Relaxed point defects in Ag6SiSO8 (I41/amd)

Each is one defect in a periodic cell, named by the atoms that it adds and removes. Nearby atoms may have rearranged, and its site needn't be the most stable one. Unless it was free, the lattice is the bulk crystal's, which may come from another functional.

P in place of one S atom (Ag60O80PS9Si10, charge -1), relaxed in r2SCAN:
160
Lattice="10.4006 3.4669 -9.0276 -3.4669 10.4006 -9.0276 10.4006 3.4669 9.0276" pbc="T T T"
Si 6.934 12.144 -15.796
O 6.935 13.505 -14.881
Ag 5.2 10.731 -13.535
Ag 8.662 10.738 -13.525
Ag 8.648 13.629 -13.507
O 3.455 10.753 -12.213
O 10.416 10.758 -12.21
O 10.428 13.467 -12.216
O 8.149 8.68 -12.14
O 12.636 15.605 -12.125
Ag 6.931 12.223 -11.537
S 6.937 8.683 -11.288
Si 3.448 12.113 -11.286
Si 10.421 12.117 -11.283
S 13.849 15.605 -11.278
Ag 10.406 8.67 -11
O 6.936 7.472 -10.435
O 6.936 9.896 -10.441
O 2.088 12.121 -10.358
O 4.796 12.107 -10.351
O 9.07 12.111 -10.352
O 11.78 12.123 -10.354
O 13.851 14.396 -10.423
Ag 8.908 13.89 -9.06
Ag 4.902 6.946 -9.03
Ag 8.966 6.934 -9.032
Ag 11.844 6.934 -9.031
Ag -2.031 10.398 -9.03
Ag 2.032 10.388 -9.032
Ag 4.909 10.393 -9.023
Ag 8.969 10.398 -9.027
Ag 11.849 10.398 -9.019
Ag 11.804 13.867 -9.031
O 6.916 3.988 -7.65
O -2.108 8.668 -7.699
O 2.107 8.663 -7.693
O 4.829 8.669 -7.691
O 9.044 8.667 -7.704
O 11.761 8.662 -7.699
O 15.976 15.605 -7.699
O 6.923 6.412 -7.649
O 0.015 10.925 -7.65
O 6.936 10.913 -7.601
O 13.876 10.923 -7.622
O 6.939 13.334 -7.589
O 13.863 13.347 -7.623
Ag 3.449 5.189 -7.075
Ag 3.488 12.146 -7.075
Ag 10.388 12.136 -7.059
Ag 10.402 5.2 -7.05
S 6.921 5.199 -6.798
Si 3.468 8.667 -6.769
Si 10.402 8.659 -6.771
S 13.869 12.135 -6.771
S 6.938 12.121 -6.744
Ag 6.947 8.648 -6.466
Ag -0.012 8.689 -6.466
Ag 13.867 8.657 -6.48
Ag 13.87 15.613 -6.48
O 8.134 5.198 -5.953
O 12.672 5.206 -5.953
O 1.213 5.217 -5.893
O 5.713 5.202 -5.941
O 10.397 7.299 -5.855
O 5.725 12.123 -5.893
O 8.148 12.116 -5.89
O 12.657 12.129 -5.919
O 15.081 12.142 -5.918
O 3.47 7.307 -5.845
O 3.464 10.029 -5.847
O 10.401 10.016 -5.843
O 10.397 14.242 -5.84
O 17.333 14.254 -5.84
Ag 5.196 3.166 -4.517
Ag 8.689 3.226 -4.48
Ag 1.744 7.235 -4.51
Ag 5.196 7.229 -4.515
Ag 8.688 7.171 -4.479
Ag 12.111 7.178 -4.48
Ag 15.607 7.232 -4.514
Ag 1.74 10.111 -4.517
Ag 5.19 10.104 -4.511
Ag 8.673 10.064 -4.501
Ag 12.134 10.071 -4.51
Ag 15.605 10.112 -4.521
Ag 8.671 14.159 -4.507
Ag 12.13 14.155 -4.517
O 0.002 3.092 -3.184
O 6.91 3.062 -3.191
O 6.908 7.335 -3.187
O 13.892 7.337 -3.191
O 6.921 10.043 -3.183
O 13.88 10.046 -3.189
O 2.271 5.197 -3.105
O 4.695 5.196 -3.1
O 9.128 5.202 -3.137
O 11.661 5.2 -3.147
O 4.659 12.137 -3.105
O 9.185 12.12 -3.113
O 11.605 12.118 -3.115
O 16.129 12.147 -3.116
Ag 3.469 1.728 -2.54
Ag 10.397 8.572 -2.505
Ag 3.467 8.667 -2.54
Ag 17.331 8.674 -2.539
S 3.483 5.196 -2.251
P 10.398 5.199 -2.256
Si 6.913 8.684 -2.254
Si 13.884 8.688 -2.259
S 10.396 12.116 -2.26
Ag 7.021 5.199 -2.004
Ag 13.769 5.2 -2.008
Ag 6.928 12.133 -1.974
Ag 13.868 12.133 -1.974
O 10.4 3.929 -1.375
O 3.479 3.985 -1.399
O 3.481 6.405 -1.397
O 17.319 6.416 -1.399
O 10.402 6.462 -1.366
O 10.396 10.905 -1.412
O 10.396 13.329 -1.408
O 1.358 1.733 -1.331
O 5.554 8.68 -1.327
O 8.263 8.691 -1.321
O 12.534 8.695 -1.327
O 15.243 8.682 -1.33
O 19.442 8.668 -1.333
Ag 5.537 3.472 -0.014
Ag 8.431 3.487 -0.033
Ag 5.53 6.933 -0.006
Ag 8.425 6.911 -0.03
Ag 12.373 6.913 -0.035
Ag 15.264 6.928 -0.013
Ag 19.359 6.932 -0.006
Ag 5.487 10.405 0.005
Ag 8.367 10.408 0.002
Ag 12.427 10.407 0.002
O 5.588 5.201 1.328
O 8.306 5.196 1.344
O 12.5 5.201 1.342
O 15.217 5.198 1.33
O 3.489 2.948 1.376
O 10.4 7.47 1.439
O 10.402 9.892 1.426
Ag 6.947 8.667 1.967
S 3.483 1.737 2.229
Si 6.944 5.201 2.258
Si 13.86 5.2 2.257
S 10.401 8.684 2.283
Ag 10.402 5.201 2.539
O 4.692 1.735 3.086
O 9.19 8.689 3.136
O 6.934 3.843 3.19
O 6.938 6.56 3.186
O 13.868 6.558 3.188
Ag 8.664 3.766 4.52
Ag 8.667 6.645 4.517
Ag 12.138 6.639 4.517
O 10.401 3.841 5.844
Si 10.401 5.2 6.769

P in place of one S atom (Ag60O80PS9Si10, atomic moments summing to 1 μB), relaxed in r2SCAN:
160
Lattice="10.4006 3.4669 -9.0276 -3.4669 10.4006 -9.0276 10.4006 3.4669 9.0276" pbc="T T T"
Si 6.933 12.145 -15.792
O 6.935 13.504 -14.871
Ag 5.196 10.728 -13.536
Ag 8.664 10.735 -13.526
Ag 8.65 13.625 -13.505
O 3.452 10.756 -12.219
O 10.414 10.758 -12.212
O 10.427 13.463 -12.218
O 8.147 8.679 -12.141
O 12.634 15.604 -12.127
Ag 6.933 12.219 -11.534
S 6.935 8.682 -11.289
Si 3.447 12.113 -11.288
Si 10.42 12.115 -11.282
S 13.847 15.604 -11.278
Ag 10.406 8.665 -11.004
O 6.935 7.471 -10.435
O 6.935 9.895 -10.44
O 2.09 12.121 -10.357
O 4.794 12.108 -10.35
O 13.849 14.394 -10.423
O 9.07 12.11 -10.347
O 11.776 12.12 -10.349
Ag 8.911 13.884 -9.061
Ag 4.902 6.945 -9.032
Ag 8.965 6.932 -9.029
Ag 11.844 6.933 -9.029
Ag -2.031 10.399 -9.028
Ag 2.031 10.389 -9.034
Ag 4.907 10.392 -9.026
Ag 8.97 10.392 -9.028
Ag 11.848 10.393 -9.019
Ag 11.805 13.864 -9.032
O 6.914 3.986 -7.651
O -2.111 8.669 -7.698
O 2.109 8.662 -7.7
O 4.826 8.669 -7.698
O 9.046 8.665 -7.702
O 11.759 8.661 -7.697
O 15.978 15.605 -7.698
O 6.92 6.41 -7.649
O 0.016 10.925 -7.649
O 6.936 10.91 -7.605
O 13.875 10.921 -7.623
O 6.938 13.333 -7.591
O 13.862 13.345 -7.624
Ag 3.448 5.19 -7.07
Ag 3.488 12.144 -7.071
Ag 10.387 12.132 -7.054
Ag 10.402 5.199 -7.046
S 6.919 5.197 -6.797
Si 3.467 8.666 -6.772
Si 10.402 8.656 -6.766
S 13.869 12.134 -6.771
S 6.937 12.119 -6.747
Ag 6.944 8.647 -6.472
Ag -0.01 8.688 -6.472
Ag 13.869 8.656 -6.487
Ag 13.867 15.613 -6.487
O 8.133 5.196 -5.953
O 12.672 5.205 -5.951
O 1.212 5.217 -5.896
O 5.711 5.2 -5.939
O 5.724 12.12 -5.895
O 8.147 12.114 -5.893
O 12.656 12.128 -5.919
O 15.081 12.141 -5.919
O 3.469 7.308 -5.845
O 10.397 7.298 -5.844
O 3.463 10.026 -5.847
O 10.401 10.012 -5.833
O 10.396 14.243 -5.844
O 17.333 14.257 -5.831
Ag 5.191 3.164 -4.519
Ag 8.686 3.222 -4.479
Ag 1.743 7.233 -4.511
Ag 5.195 7.229 -4.514
Ag 8.683 7.173 -4.479
Ag 12.113 7.178 -4.478
Ag 15.611 7.232 -4.515
Ag 1.741 10.109 -4.516
Ag 5.189 10.103 -4.511
Ag 8.669 10.066 -4.501
Ag 12.136 10.071 -4.511
Ag 15.608 10.11 -4.522
Ag 8.669 14.159 -4.512
Ag 12.126 14.155 -4.52
O 0.002 3.09 -3.188
O 6.909 3.06 -3.198
O 6.909 7.336 -3.189
O 13.892 7.337 -3.196
O 6.921 10.042 -3.185
O 13.881 10.042 -3.194
O 2.271 5.196 -3.106
O 4.695 5.195 -3.102
O 9.132 5.197 -3.144
O 11.665 5.199 -3.142
O 4.658 12.136 -3.105
O 9.186 12.119 -3.114
O 11.607 12.117 -3.117
O 16.127 12.147 -3.118
Ag 3.465 1.728 -2.539
Ag 10.395 8.577 -2.506
Ag 3.466 8.667 -2.538
Ag 17.336 8.672 -2.537
S 3.483 5.196 -2.252
P 10.397 5.199 -2.256
Si 6.913 8.685 -2.253
Si 13.885 8.686 -2.261
S 10.397 12.116 -2.262
Ag 7.019 5.198 -2.009
Ag 13.776 5.198 -2.009
Ag 6.927 12.136 -1.979
Ag 13.867 12.132 -1.978
O 10.399 3.932 -1.371
O 3.479 3.984 -1.4
O 3.482 6.406 -1.398
O 17.318 6.416 -1.398
O 10.397 6.465 -1.37
O 10.397 10.904 -1.413
O 10.398 13.329 -1.409
O 1.356 1.732 -1.329
O 5.556 8.682 -1.322
O 8.261 8.693 -1.315
O 12.535 8.691 -1.326
O 15.241 8.681 -1.328
O 19.443 8.668 -1.33
Ag 5.534 3.469 -0.015
Ag 8.427 3.484 -0.038
Ag 5.527 6.934 -0.008
Ag 8.421 6.913 -0.032
Ag 12.374 6.914 -0.04
Ag 15.265 6.931 -0.013
Ag 19.36 6.932 -0.005
Ag 5.487 10.409 0.006
Ag 8.365 10.413 0.001
Ag 12.429 10.405 -0.001
O 5.591 5.199 1.317
O 8.304 5.196 1.331
O 12.499 5.2 1.329
O 15.213 5.198 1.318
O 3.49 2.947 1.378
O 10.399 7.469 1.436
O 10.402 9.892 1.422
Ag 6.947 8.667 1.971
S 3.484 1.737 2.231
Si 6.945 5.2 2.251
Si 13.857 5.199 2.25
S 10.399 8.683 2.279
Ag 10.401 5.2 2.534
O 4.694 1.735 3.088
O 9.189 8.689 3.133
O 6.934 3.844 3.186
O 6.937 6.557 3.183
O 13.865 6.556 3.184
Ag 8.664 3.765 4.517
Ag 8.667 6.644 4.513
Ag 12.137 6.638 4.514
O 10.4 3.842 5.84
Si 10.4 5.2 6.769

One interstitial H atom (Ag24HO32S4Si4, charge +1), loosely relaxed in r2SCAN:
65
Lattice="-6.9337 -6.9337 0 6.9337 -6.9337 0 3.4669 -3.4669 9.0276" pbc="T T T"
Ag -1.488 -3.58 0.071
Ag 1.472 -3.579 0.095
O 5.538 -8.641 1.244
O -1.319 -8.679 1.324
O 1.411 -8.641 1.303
O 1.327 -1.76 1.291
O 3.449 -10.974 1.383
O -3.49 -6.46 1.393
O 3.484 -6.354 1.437
O 3.491 -3.933 1.463
Ag 0.008 -12.143 1.944
Ag -0.01 -5.255 1.974
Si 0.054 -8.674 2.229
S -3.487 -5.246 2.244
Si -0.051 -1.736 2.187
S 3.489 -5.158 2.306
Ag 3.483 -8.67 2.51
Ag -3.474 -8.647 2.502
O 2.236 -12.171 3.095
O 0.099 -10.05 3.119
O 6.906 -7.325 3.139
O -2.276 -5.247 3.094
O -0.116 -3.111 3.086
O 0.03 -7.331 3.182
O 2.279 -5.162 3.161
O 4.703 -5.163 3.154
Ag 1.57 -3.16 4.435
Ag 1.69 -14.152 4.481
Ag -1.591 -10.108 4.469
Ag 1.787 -10.134 4.498
Ag 5.153 -10.127 4.482
Ag -1.702 -7.227 4.493
Ag 1.747 -7.246 4.499
Ag 5.195 -7.245 4.481
O 5.996 -12.125 5.746
O -3.491 -9.846 5.72
O 3.463 -14.156 5.798
O 0.948 -12.131 5.759
O 3.47 -7.428 5.79
O 3.483 -10.133 5.887
O -1.458 -12.064 6.061
O 1.468 -5.102 6.061
H 3.401 -3.776 6.201
Ag 6.885 -8.649 6.445
Ag 0.039 -8.662 6.459
Si 3.467 -15.442 6.789
S -0.133 -12.124 6.76
Si 3.462 -8.746 6.772
S 0.138 -5.157 6.752
Ag 3.484 -12.134 7.057
Ag 3.475 -5.562 7.286
O -0.071 -13.36 7.572
O -0.011 -10.936 7.633
O 6.937 -10.883 7.599
O 0.076 -6.375 7.589
O 2.105 -15.55 7.668
O 2.094 -8.717 7.68
O 4.813 -8.687 7.706
O -2.098 -8.641 7.65
Ag 2.015 -13.835 9.016
Ag 4.951 -13.829 8.991
Ag -2.034 -10.407 8.993
Ag 2.029 -10.441 9.011
Ag 4.924 -10.395 9.025
Ag 8.947 -10.347 9.007

One interstitial H atom (Ag24HO32S4Si4, charge -1), relaxed in r2SCAN:
65
Lattice="-6.9337 -6.9337 0 6.9337 -6.9337 0 3.4669 -3.4669 9.0276" pbc="T T T"
Ag -1.463 -10.35 0.025
Ag -5.554 -6.942 0.011
Ag -1.428 -6.943 0.002
Ag 5.447 -6.944 0.034
Ag -1.447 -3.502 0.013
Ag 1.417 -3.424 0.011
O 1.421 -8.684 1.206
O 5.535 -8.691 1.33
O -1.317 -8.641 1.353
O -3.478 -6.461 1.414
O 3.442 -3.923 1.423
O 1.333 -1.727 1.362
O 3.518 -10.979 1.464
O 3.487 -6.343 1.469
Ag 0.003 -12.11 1.94
Ag 0.019 -5.229 1.944
Si 0.101 -8.671 2.2
Si 6.89 -8.666 2.257
S -3.458 -5.27 2.288
S 3.446 -5.119 2.294
Ag 3.454 -8.679 2.534
Ag -3.459 -8.654 2.624
O 2.276 -12.198 3.145
O 0.142 -10.054 3.074
O 0.171 -7.291 3.08
O -2.243 -5.31 3.147
O 2.233 -5.121 3.134
O 6.866 -7.292 3.159
O 4.647 -5.088 3.168
O -0.058 -3.095 3.175
Ag -1.771 -10.15 4.473
Ag 1.821 -10.112 4.47
Ag 5.198 -10.116 4.536
Ag -1.764 -7.178 4.462
Ag 1.831 -7.241 4.458
Ag 5.181 -7.216 4.517
Ag 1.627 -14.166 4.56
Ag 1.611 -3.153 4.567
H -1.218 -8.661 5.255
O 3.3 -14.233 5.926
O 5.693 -12.21 5.939
O -1.272 -12.067 5.941
O 1.145 -12.07 5.901
O -3.662 -10.039 5.914
O 3.518 -10.041 5.893
O 3.494 -7.305 5.874
O 1.175 -5.28 5.917
Ag 0.085 -8.679 6.453
Ag 6.906 -8.657 6.5
Si 3.332 -15.608 6.821
S -0.047 -12.094 6.774
Si 3.477 -8.666 6.789
S -0.023 -5.252 6.78
Ag 3.43 -12.17 7.082
Ag 3.412 -5.17 7.08
O -0.047 -13.329 7.59
O 6.914 -10.947 7.593
O -0.024 -10.919 7.672
O -2.215 -8.712 7.716
O 2.088 -8.68 7.674
O 4.815 -8.631 7.741
O -0.007 -6.425 7.681
O 1.999 -15.591 7.794
Ag 4.878 -13.935 9.007
Ag 4.919 -10.383 9.008

One interstitial H atom (Ag24HO32S4Si4, atomic moments summing to 0.9 μB), relaxed in r2SCAN:
65
Lattice="-6.9337 -6.9337 0 6.9337 -6.9337 0 3.4669 -3.4669 9.0276" pbc="T T T"
Ag -1.459 -10.387 0.005
Ag 1.422 -10.437 0
Ag -5.536 -6.935 0.005
Ag -1.444 -6.939 0.007
Ag 1.439 -6.922 0.004
Ag 5.462 -6.932 0.01
Ag -1.452 -3.482 0.013
Ag 1.412 -3.444 0.008
O -1.35 -8.66 1.336
O 1.383 -8.679 1.281
O 5.541 -8.671 1.328
O 1.327 -1.731 1.342
O -3.487 -6.445 1.426
O 3.45 -3.952 1.422
O 3.507 -10.96 1.468
O 3.496 -6.372 1.469
Ag -0.002 -12.13 1.952
Ag 0.003 -5.2 1.957
Si 0.034 -8.671 2.227
Si 6.895 -8.663 2.258
S -3.471 -5.248 2.295
S 3.449 -5.148 2.293
Ag 3.456 -8.67 2.547
Ag -3.493 -8.662 2.555
O 2.255 -12.171 3.145
O 0.047 -10.046 3.13
O 0.064 -7.296 3.129
O 2.23 -5.154 3.127
O 6.888 -7.296 3.173
O -2.261 -5.293 3.163
O 4.648 -5.109 3.174
O -0.046 -3.087 3.187
Ag 1.665 -14.167 4.541
Ag -1.754 -10.167 4.482
Ag 1.764 -10.114 4.495
Ag 5.19 -10.107 4.535
Ag -1.749 -7.167 4.476
Ag 1.764 -7.232 4.489
Ag 5.181 -7.225 4.521
Ag 1.66 -3.159 4.544
H -1.17 -8.665 5.228
O 3.398 -14.238 5.859
O 5.698 -12.177 5.939
O -1.254 -12.106 5.938
O 1.166 -12.106 5.917
O -3.546 -10.031 5.854
O 3.481 -10.038 5.872
O 3.465 -7.314 5.855
O 1.184 -5.234 5.93
Ag 0.074 -8.675 6.495
Ag 6.904 -8.663 6.502
Si 3.41 -15.603 6.782
S 6.912 -12.158 6.788
S -0.035 -12.118 6.781
Si 3.457 -8.669 6.782
Ag 3.436 -12.155 7.071
Ag 3.427 -5.19 7.069
O -0.034 -13.338 7.618
O 6.907 -10.934 7.62
O 2.056 -15.599 7.719
O -0.025 -10.92 7.652
O -2.163 -8.681 7.711
O 2.078 -8.676 7.687
O 4.798 -8.648 7.732
O -0.01 -6.42 7.662

One interstitial B atom (Ag24BO32S4Si4, charge +1), loosely relaxed in r2SCAN:
65
Lattice="-6.9337 -6.9337 0 6.9337 -6.9337 0 3.4669 -3.4669 9.0276" pbc="T T T"
B 1.502 -12.002 0.006
Ag -1.417 -6.87 0.02
Ag 1.457 -6.69 0.086
Ag 1.565 -3.645 0.097
Ag 1.314 -9.937 0.351
O -4.241 -5.602 0.582
O 5.726 -8.757 1.336
O 3.646 -4.044 1.366
O -1.404 -8.473 1.48
O 3.669 -6.452 1.479
O 1.313 -8.164 1.575
O 1.512 -2.018 1.579
Ag -0.035 -11.962 1.702
O 3.49 -10.564 1.702
S 3.249 -11.971 1.992
Ag 0.036 -5.179 2.031
O -2.486 -5.804 2.222
S 3.715 -5.207 2.276
Si -0.074 -8.385 2.433
Si 0.075 -1.856 2.357
Ag -3.387 -8.725 2.653
Ag 3.527 -8.454 2.741
O 2.217 -12.185 2.986
O 5.001 -5.161 3.03
O 7.042 -7.403 3.221
O 2.589 -5.175 3.228
O 0.054 -9.803 3.26
O -0.091 -3.213 3.285
O -0.162 -7.078 3.426
Ag 1.749 -10.029 4.511
Ag 5.345 -7.221 4.545
Ag 1.724 -7.136 4.549
Ag 1.788 -14.244 4.564
Ag -1.637 -10.125 4.578
Ag 5.158 -10.126 4.564
Ag 1.696 -3.288 4.559
Ag -1.875 -7.231 4.662
O -3.441 -10.151 5.819
O 3.444 -10.03 5.84
O 3.535 -7.317 5.773
O -1.098 -12.193 5.899
O 1.33 -12.131 5.88
O 3.426 -14.36 6.01
O 5.556 -12.132 6.024
O 1.032 -5.295 6.028
Ag 0.088 -8.665 6.445
Ag 6.984 -8.765 6.507
S 0.121 -12.16 6.728
Si 3.5 -8.648 6.728
Si -3.568 -8.853 6.796
S 6.76 -12.224 6.888
Ag 3.321 -5.314 6.908
Ag 3.431 -12.101 7.159
O 0.15 -13.348 7.615
O 0.087 -10.926 7.568
O 4.893 -8.652 7.6
O 2.045 -15.843 7.725
O 2.164 -8.603 7.684
O -0.237 -6.551 7.679
O 6.811 -11.069 7.799
O -2.181 -9.002 7.762
Ag -1.953 -11.203 8.781
Ag 2.046 -13.759 8.995
Ag 9.043 -10.604 9.016
Ag 2.121 -6.927 9.013

One interstitial Al atom (Ag24AlO32S4Si4, charge +3), relaxed in r2SCAN:
65
Lattice="-6.9337 -6.9337 0 6.9337 -6.9337 0 3.4669 -3.4669 9.0276" pbc="T T T"
Ag 1.151 -10.88 0.015
Ag 1.507 -6.628 0.149
Ag 5.464 -6.505 0.124
Al 3.449 -9.268 0.722
O 0.912 -1.725 1.038
O -0.887 -8.736 1.055
O 3.39 -11.031 1.28
O 5.115 -8.861 1.299
O 1.844 -8.758 1.365
O -3.448 -6.486 1.439
O 3.52 -6.273 1.543
O 3.471 -3.846 1.556
Ag 0.018 -5.197 1.984
Si 0.335 -8.727 2.138
Si 6.601 -8.672 2.096
Ag -0.08 -12.114 2.153
S -3.445 -5.261 2.253
Ag -3.503 -8.616 2.424
S 3.435 -5.062 2.415
O 6.648 -7.285 2.943
O 0.161 -7.346 3.014
O -2.197 -5.12 3.013
O 2.321 -12.135 3.133
O 0.192 -10.046 3.087
O -0.133 -3.048 3.066
O 2.165 -5.119 3.17
Ag 3.457 -8.196 3.259
O 4.58 -5.072 3.336
Ag -1.586 -7.277 4.322
Ag 1.593 -14.112 4.374
Ag 1.556 -3.066 4.367
Ag 1.782 -10.117 4.523
Ag 5.256 -10.07 4.52
Ag -1.63 -10.05 4.46
Ag 1.475 -7.059 4.72
Ag 5.392 -7.025 4.713
O 3.603 -14.273 5.542
O -3.654 -10.042 5.56
O 3.545 -10.035 5.754
O 3.394 -7.29 5.794
O 1.209 -12.137 5.917
O -1.197 -12.008 5.991
O 5.689 -12.012 6.381
Ag 6.956 -8.648 6.421
O 1.147 -5.211 6.352
Ag 0.016 -8.774 6.47
Si -3.501 -8.688 6.471
Si 3.515 -8.673 6.674
S 0.033 -12.082 6.823
Ag 3.395 -12.249 6.88
Ag 3.491 -5.137 6.894
S 6.884 -12.199 7.17
O 2.087 -15.457 7.418
O -2.144 -8.884 7.397
O 4.914 -8.608 7.537
O 2.158 -8.8 7.603
O -0.002 -13.309 7.65
O 0.095 -10.901 7.702
O -0.112 -6.566 7.982
O 6.973 -11.262 8.357
Ag -2.181 -10.45 8.836
Ag 1.999 -13.853 8.863
Ag 2.206 -10.467 8.927
Ag 5.008 -6.93 8.939
Ag 2.335 -7.148 8.96

One interstitial Al atom (Ag24AlO32S4Si4, charge +1), loosely relaxed in r2SCAN:
65
Lattice="-6.9337 -6.9337 0 6.9337 -6.9337 0 3.4669 -3.4669 9.0276" pbc="T T T"
Ag 1.422 -6.638 0.149
Ag 5.506 -6.593 0.077
Al 3.471 -9.256 0.779
O -0.911 -8.729 1.009
O 0.94 -1.736 1.008
O 1.84 -8.817 1.344
O 5.121 -8.769 1.285
O 3.534 -10.99 1.353
O -3.437 -6.446 1.468
O 3.457 -6.278 1.533
O 3.436 -3.857 1.6
Ag -0.043 -12.109 1.991
Ag 0.013 -5.185 1.972
Si 0.312 -8.72 2.096
Si 6.631 -8.671 2.067
S -3.435 -5.232 2.304
Ag -3.413 -8.607 2.449
S 3.45 -5.095 2.436
O 0.207 -7.315 2.937
O 6.724 -7.297 2.945
O -0.161 -3.074 3.008
O 2.279 -12.073 3.104
O 0.151 -10.028 3.061
O -2.237 -5.171 3.145
Ag 3.398 -8.185 3.307
O 2.244 -5.14 3.28
O 4.666 -5.116 3.261
Ag 1.591 -14.127 4.344
Ag -1.62 -10.042 4.426
Ag -1.552 -7.256 4.364
Ag 1.542 -3.083 4.373
Ag 5.265 -10.063 4.509
Ag 1.716 -10.096 4.551
Ag 5.417 -7.057 4.686
Ag 1.411 -7.038 4.772
O 3.498 -14.259 5.52
O -3.579 -10.061 5.531
O 3.539 -10.06 5.735
O 3.431 -7.287 5.753
O 1.201 -12.101 5.951
O -1.202 -12.025 6.003
O 5.682 -12.121 6.397
Ag -0.009 -8.768 6.441
Si -3.509 -8.693 6.437
Ag 6.95 -8.691 6.4
O 1.157 -5.188 6.391
Si 3.513 -8.68 6.629
S 0.018 -12.087 6.844
Ag 3.364 -12.248 6.969
Ag 3.519 -5.131 6.974
S 6.884 -12.207 7.194
O -2.13 -8.784 7.347
O 2.067 -15.557 7.37
O 2.124 -8.767 7.514
O 4.913 -8.638 7.491
O 0.004 -13.329 7.649
O 0.049 -10.918 7.742
O -0.046 -6.545 8.058
O 6.912 -11.238 8.348
Ag 4.561 -14.206 8.939
Ag 2.153 -10.397 8.943
Ag -2.127 -10.332 8.908
Ag 2.39 -7.139 8.934
Ag 1.894 -13.993 8.967
Ag 5.046 -7.006 8.984

One interstitial F atom (Ag24FO32S4Si4, charge -1), loosely relaxed in r2SCAN:
65
Lattice="-6.9337 -6.9337 0 6.9337 -6.9337 0 3.4669 -3.4669 9.0276" pbc="T T T"
Ag -1.455 -6.975 0.022
Ag -1.44 -3.506 0.018
F 1.141 -12.171 1.132
O 1.368 -8.674 1.348
O 5.595 -8.675 1.327
O -1.344 -8.707 1.364
O 3.446 -4.048 1.42
O 1.374 -1.804 1.375
O 3.561 -10.932 1.534
O 3.432 -6.462 1.456
O -3.379 -6.428 1.534
Ag -0.007 -5.227 1.846
Ag -0.579 -12.146 2.254
Si 0.021 -8.674 2.282
S 3.331 -5.241 2.276
Si 0.002 -1.776 2.275
S -3.312 -5.215 2.375
Ag -3.467 -8.664 2.556
Ag 3.47 -8.726 2.555
O 2.061 -5.226 3.025
O -1.991 -5.218 3.078
O 6.912 -7.385 3.245
O 0.025 -7.306 3.187
O -0.029 -3.134 3.194
O 0.013 -9.986 3.268
O 4.42 -5.236 3.299
O 2.588 -12.145 3.415
Ag 1.713 -14.186 4.481
Ag 5.208 -10.165 4.537
Ag 1.755 -10.133 4.526
Ag 1.734 -7.261 4.521
Ag -1.721 -7.219 4.505
Ag 1.712 -3.18 4.489
Ag -1.722 -10.057 4.55
Ag 5.199 -7.329 4.569
O 3.427 -14.263 5.774
O -3.501 -10.056 5.797
O -1.182 -12.154 5.903
O 1.236 -12.165 5.929
O 3.493 -10.06 5.87
O 3.449 -7.343 5.866
O 1.234 -5.2 5.908
O 5.751 -12.192 5.957
Ag 0.051 -8.684 6.458
Ag 6.992 -8.694 6.466
Si -3.421 -8.682 6.711
S 0.019 -12.201 6.766
Si 3.459 -8.702 6.794
S 0.041 -5.184 6.781
Ag 3.459 -12.171 7.046
Ag 3.472 -5.227 7.038
O -1.987 -8.668 7.472
O 0 -13.451 7.564
O 6.953 -10.862 7.57
O 2.214 -15.621 7.719
O 0.033 -11.038 7.678
O 2.084 -8.718 7.69
O 4.804 -8.679 7.734
O 0.098 -6.343 7.694
Ag 4.939 -13.775 8.866
Ag -2 -10.551 8.871
Ag 2.073 -13.87 9.019
Ag 4.89 -10.458 9.004
Ag 9.016 -10.436 9.014
Ag 4.891 -6.926 9.017

One interstitial F atom (Ag24FO32S4Si4, charge +1), loosely relaxed in r2SCAN:
65
Lattice="-6.9337 -6.9337 0 6.9337 -6.9337 0 3.4669 -3.4669 9.0276" pbc="T T T"
Ag -1.459 -3.473 0
F 1.093 -12.16 1.06
O -1.326 -8.705 1.297
O 1.373 -8.657 1.3
O 5.582 -8.626 1.289
O 1.344 -1.734 1.298
O 3.441 -6.393 1.415
O 3.44 -3.977 1.437
O 3.558 -10.928 1.522
O -3.375 -6.426 1.527
Ag -0.033 -5.206 1.844
Si 0.022 -8.667 2.241
Si 6.925 -8.659 2.239
Ag -0.569 -12.115 2.277
S 3.327 -5.193 2.267
S -3.33 -5.208 2.367
Ag 3.468 -8.685 2.511
Ag -3.468 -8.646 2.507
O 2.048 -5.198 3.005
O -2.022 -5.203 3.103
O 0.018 -9.97 3.242
O 6.917 -7.356 3.243
O 0.01 -7.306 3.162
O -0.023 -3.088 3.159
O 4.408 -5.202 3.301
O 2.542 -12.141 3.381
Ag 1.731 -14.168 4.477
Ag 1.764 -10.115 4.496
Ag 5.205 -10.124 4.502
Ag -1.712 -10.043 4.529
Ag 5.184 -7.302 4.537
Ag -1.696 -7.216 4.481
Ag 1.734 -7.237 4.488
Ag 1.681 -3.151 4.469
O 3.474 -14.242 5.744
O -3.521 -10.02 5.731
O 3.487 -10.034 5.84
O 3.453 -7.327 5.832
O 1.217 -12.168 5.92
O -1.204 -12.125 5.892
O 5.741 -12.145 5.927
O 1.228 -5.185 5.914
Ag 0.065 -8.67 6.44
Ag 6.955 -8.674 6.461
Si -3.425 -8.669 6.674
S -0.002 -12.2 6.756
S 6.954 -12.082 6.77
Si 3.45 -8.679 6.773
Ag 3.461 -12.138 7.014
Ag 3.459 -5.208 7.002
O -0.035 -13.453 7.55
O -1.996 -8.703 7.467
O 6.945 -10.828 7.565
O 2.218 -15.586 7.692
O 0.017 -11.04 7.68
O 2.076 -8.683 7.68
O 4.782 -8.661 7.736
O 0.041 -6.311 7.69
Ag -1.982 -10.503 8.842
Ag 4.973 -13.79 8.856
Ag 2.086 -13.86 8.986
Ag 2.009 -10.419 9.02
Ag 4.886 -10.412 9.007
Ag 9.014 -10.381 8.996
Ag 4.872 -6.919 9.015
